Relaxed structures from a DFT study of the aqueous equilibrium [Al(H2O)6]³⁺ + H3SiO4⁻ ⇌ [Al(H3SiO4)(H2O)5]²⁺ + H2O; ligand, in any protonation state: silicate

They can include metastable forms and fragments. Learned potentials proposed many of the starting structures.

A dissolved species (3 H, 4 O and 1 Si atoms, charge -1, singlet), relaxed in B3LYP-D4 in a continuum of water:
8
pbc="F F F"
O -1.45 -0.62 0.006
Si 0.145 -0.196 0.277
O 0.911 -0.172 -1.214
O 0.955 -1.09 1.279
O -0.113 1.392 0.732
H -1.598 -1.542 -0.247
H 0.484 0.367 -1.896
H 0.667 1.86 1.062

A dissolved species (3 H, 4 O and 1 Si atoms, charge -1, singlet), relaxed in B3LYP-D4 in a continuum of water:
8
pbc="F F F"
O 0.739 1.194 0.772
Si 0.031 -0.161 0.092
O 0.544 -0.094 -1.499
O -1.577 0.283 -0.021
O 0.315 -1.513 0.837
H 1.406 -0.499 -1.672
H -2.191 -0.431 -0.248
H 0.733 1.221 1.739

A dissolved species with 12 outer waters (27 H, 16 O and 1 Si atoms, charge -1, singlet), relaxed in B3LYP-D4 in a continuum of water:
44
pbc="F F F"
O 0.724 2.202 0.823
Si 0.439 0.684 0.204
O 1.161 0.703 -1.282
O -1.19 0.529 -0.043
O 0.953 -0.48 1.16
H 1.986 0.148 -1.392
H -1.671 1.287 -0.479
H 0.49 2.31 1.78
O -2.173 1.854 -3.878
H -1.496 1.135 -3.787
H -2.972 1.41 -4.199
O -2.281 -3.278 0.885
H -2.821 -3.279 0.08
H -2.429 -2.384 1.289
O 0.022 2.295 3.473
H -0.031 1.323 3.651
H 0.744 2.616 4.034
O 3.26 -0.935 -1.562
H 2.724 -1.734 -1.785
H 3.49 -1.052 -0.61
O -2.523 -0.781 1.982
H -1.825 -0.755 2.672
H -2.119 -0.269 1.24
O 1.528 -3.032 -2.06
H 1.928 -3.904 -2.192
H 1.094 -3.077 -1.164
O -0.204 -0.006 -3.531
H -0.51 -0.914 -3.384
H 0.267 0.241 -2.695
O -0.305 4.303 -0.608
H -0.529 5.021 0.003
H 0.115 3.607 -0.046
O -2.417 2.599 -1.229
H -2.361 2.384 -2.192
H -1.739 3.297 -1.077
O 3.527 -1.064 1.201
H 3.605 -1.966 1.547
H 2.546 -0.848 1.245
O 0.468 -2.997 0.418
H -0.5 -3.136 0.524
H 0.626 -2.053 0.704
O -0.18 -0.443 3.51
H 0.321 -0.525 2.634
H 0.258 -1.036 4.137

A dissolved species with 12 outer waters (27 H, 16 O and 1 Si atoms, charge -1, singlet), relaxed in B3LYP-D4 in a continuum of water:
44
pbc="F F F"
O 0.73 1.42 1.011
Si 0.221 -0.001 0.332
O 0.878 -0.013 -1.187
O -1.407 0.183 0.102
O 0.585 -1.292 1.194
H 1.829 -0.306 -1.271
H -1.875 -0.626 -0.247
H 0.682 1.521 1.998
O -4.528 0.863 -2.531
H -3.693 1.326 -2.254
H -4.312 0.444 -3.378
O 2.877 -2.532 0.815
H 2.672 -3.434 0.528
H 1.984 -2.091 0.963
O 0.816 -1.124 3.811
H 1.7 -1.449 4.037
H 0.748 -1.212 2.81
O 0.109 1.845 -3.035
H 0.71 2.601 -2.962
H 0.447 1.183 -2.38
O -5.157 -1.08 -0.686
H -4.974 -0.382 -1.365
H -5.872 -1.615 -1.062
O 4.69 1.402 -0.32
H 3.932 2.041 -0.325
H 5.348 1.784 -0.92
O -2.295 2.123 -1.613
H -2.009 1.475 -0.924
H -1.52 2.144 -2.218
O -1.199 -3.258 1.315
H -1.604 -3.208 2.193
H -0.523 -2.515 1.296
O -2.581 -2.063 -0.764
H -2.283 -2.603 0.004
H -3.54 -1.872 -0.647
O 3.426 -0.848 -1.303
H 3.362 -1.494 -0.559
H 3.943 -0.085 -0.951
O 0.677 1.583 3.711
H -0.182 1.862 4.062
H 0.722 0.604 3.877
O 2.499 3.037 -0.24
H 2.139 3.196 -1.126
H 1.825 2.464 0.208

A dissolved species with 12 outer waters (27 H, 16 O and 1 Si atoms, charge -1, singlet), relaxed in B3LYP-D4 in a continuum of water:
44
pbc="F F F"
O 0.719 1.817 0.2
Si -0.061 0.599 -0.609
O 0.796 0.365 -2.007
O -1.51 1.249 -1.086
O -0.227 -0.73 0.254
H 1.544 -0.283 -1.968
H -2.256 0.61 -1.195
H 0.299 2.059 1.067
O -0.685 2.314 2.497
H -1.469 2.653 2.006
H -0.937 1.376 2.677
O 4.657 0.621 -1.489
H 4.092 -0.179 -1.62
H 5.54 0.277 -1.286
O 3.416 1.621 0.792
H 3.872 1.31 -0.025
H 2.467 1.708 0.541
O 3.404 -0.555 2.426
H 4.326 -0.823 2.563
H 3.453 0.258 1.856
O -2.861 2.827 0.805
H -3.415 2.08 1.121
H -2.357 2.413 0.069
O -1.829 -2.612 -0.612
H -1.177 -1.926 -0.26
H -2.079 -3.148 0.155
O 1.967 -2.167 0.66
H 1.123 -1.636 0.557
H 2.5 -1.66 1.315
O 2.85 -1.412 -1.737
H 2.914 -2.158 -2.352
H 2.593 -1.795 -0.847
O -1.525 -0.343 2.565
H -2.444 -0.171 2.268
H -1.031 -0.532 1.717
O -3.533 -0.599 -1.102
H -4.166 -0.755 -1.82
H -3.02 -1.444 -0.983
O -4.049 0.348 1.43
H -4.925 0.119 1.772
H -4.003 -0.037 0.522
O -0.918 -0.627 -3.997
H -0.306 -0.268 -3.316
H -1.751 -0.764 -3.523
